Relaxed structures: Pd(001) on LaAlO3(10−10) (rhombohedral perovskite structure)

The metal film is strained to fit the substrate, and the learned potential PET-MAD placed it. DFT then relaxed the substrate's upper half and the film's two nearest planes, with the rest of the film rigid.

The strained film alone (40 Pd atoms), relaxed in r2SCAN+rVV10:
40
Lattice="-2.028 4.9542 0 -12.1024 -4.9542 0 0 0 28.2228" pbc="T T F"
Pd -2.082 0.24 16.357
Pd -3.107 2.713 16.352
Pd -12.406 -2.554 16.602
Pd -9.875 -1.519 16.606
Pd -7.394 -0.471 16.609
Pd -13.428 -0.083 16.593
Pd -4.865 0.557 16.601
Pd -10.9 0.958 16.608
Pd -8.417 2.002 16.606
Pd -5.89 3.028 16.586
Pd -10.566 -3.238 18.634
Pd -8.131 -2.236 18.635
Pd -5.697 -1.233 18.631
Pd -11.583 -0.761 18.63
Pd -9.146 0.242 18.64
Pd -6.711 1.246 18.63
Pd -3.282 -0.251 18.692
Pd -0.878 0.725 18.691
Pd -4.295 2.229 18.696
Pd -1.891 3.207 18.685
Pd -12.268 -2.484 20.714
Pd -9.848 -1.493 20.714
Pd -7.427 -0.503 20.714
Pd -13.282 -0.007 20.714
Pd -5.007 0.488 20.714
Pd -10.862 0.984 20.714
Pd -2.586 1.479 20.714
Pd -8.441 1.975 20.714
Pd -6.021 2.965 20.714
Pd -3.6 3.956 20.714
Pd -10.551 -3.227 22.66
Pd -8.131 -2.236 22.66
Pd -5.71 -1.246 22.66
Pd -11.565 -0.75 22.66
Pd -3.29 -0.255 22.66
Pd -9.145 0.241 22.66
Pd -0.869 0.736 22.66
Pd -6.724 1.231 22.66
Pd -4.304 2.222 22.66
Pd -1.883 3.213 22.66

The substrate's slab alone (12 Al, 12 La and 36 O atoms), relaxed in r2SCAN+rVV10:
60
Lattice="-2.028 4.9542 0 -12.1024 -4.9542 0 0 0 28.2228" pbc="T T F"
O -9.143 -3.412 5.501
O -4.887 3.45 5.5
La -1.154 -0.43 6.414
La -9.204 1.975 6.414
O -8.427 -0.256 6.62
O -2.165 1.704 6.619
Al -4.099 -1.662 6.667
Al -12.167 0.79 6.667
O -12.676 -0.862 6.94
O -5.618 -0.837 6.939
O -11.534 -3.302 7.311
O -6.52 1.701 7.312
Al -7.066 -0.016 7.87
Al -1.026 2.49 7.869
La -10.05 -1.262 8.011
La -4.028 1.285 8.011
O -3.108 -1.03 8.05
O -11.018 1.033 8.05
O -7.554 -1.738 8.636
O -2.582 3.373 8.636
O -8.498 0.82 8.993
O -1.46 0.888 8.992
O -12.173 -1.861 9.473
O -5.961 0.223 9.473
La -11.146 -4.558 9.594
Al -2.006 -0.817 9.596
Al -10.082 1.654 9.596
La -7.12 2.866 9.595
O -9.612 -2.408 10.194
O -4.518 2.408 10.194
O -3.478 -0.042 10.493
O -10.588 0.069 10.493
Al -11.103 -1.662 11.062
La -8.02 -0.386 11.054
Al -5.059 0.831 11.062
La -1.965 2.083 11.053
O -7.15 -2.687 11.174
O -2.959 4.333 11.173
O -11.653 -3.367 11.652
O -6.646 1.661 11.652
O -12.552 -0.893 12.02
O -5.552 -0.734 12.02
O -9.999 -1.465 12.611
O -4.133 1.465 12.611
La -3.062 -1.208 12.653
La -11.11 1.191 12.652
Al -6.045 -2.458 12.781
Al -14.113 -0.01 12.78
O -8.625 0.779 13.333
O -1.579 0.828 13.333
O -7.489 -1.632 13.719
O -2.461 3.343 13.719
O -10.955 -4.175 14.036
Al -9.012 -0.812 13.984
Al -2.971 1.691 13.984
O -6.715 2.725 14.036
La -11.957 -2.044 14.245
La -5.935 0.505 14.245
O -10.257 -0.946 15.145
O -3.952 0.912 15.144

The strained film alone (40 Pd atoms), relaxed in r2SCAN+rVV10:
40
Lattice="-2.028 4.9542 0 -12.1024 -4.9542 0 0 0 28.2228" pbc="T T F"
Pd -11.269 -4.326 17.201
Pd -8.849 -3.336 17.201
Pd -6.428 -2.345 17.201
Pd -12.283 -1.849 17.201
Pd -4.008 -1.354 17.201
Pd -9.863 -0.858 17.201
Pd -1.587 -0.363 17.201
Pd -7.442 0.132 17.201
Pd -5.022 1.123 17.201
Pd -2.601 2.114 17.201
Pd -10.566 -2.592 19.24
Pd -8.145 -1.601 19.24
Pd -5.725 -0.61 19.24
Pd -11.579 -0.115 19.24
Pd -3.304 0.38 19.24
Pd -9.159 0.876 19.24
Pd -0.884 1.371 19.24
Pd -6.739 1.867 19.24
Pd -4.318 2.858 19.24
Pd -1.898 3.848 19.24
Pd -11.268 -4.325 21.295
Pd -8.847 -3.334 21.295
Pd -6.427 -2.343 21.295
Pd -12.282 -1.848 21.295
Pd -4.006 -1.352 21.295
Pd -9.861 -0.857 21.295
Pd -1.586 -0.361 21.295
Pd -7.441 0.134 21.295
Pd -5.02 1.125 21.295
Pd -2.6 2.116 21.295
Pd -10.564 -2.591 23.241
Pd -8.144 -1.6 23.241
Pd -5.723 -0.609 23.241
Pd -11.578 -0.114 23.241
Pd -3.303 0.382 23.241
Pd -9.158 0.877 23.241
Pd -0.882 1.372 23.241
Pd -6.737 1.868 23.241
Pd -4.317 2.859 23.241
Pd -1.896 3.849 23.241
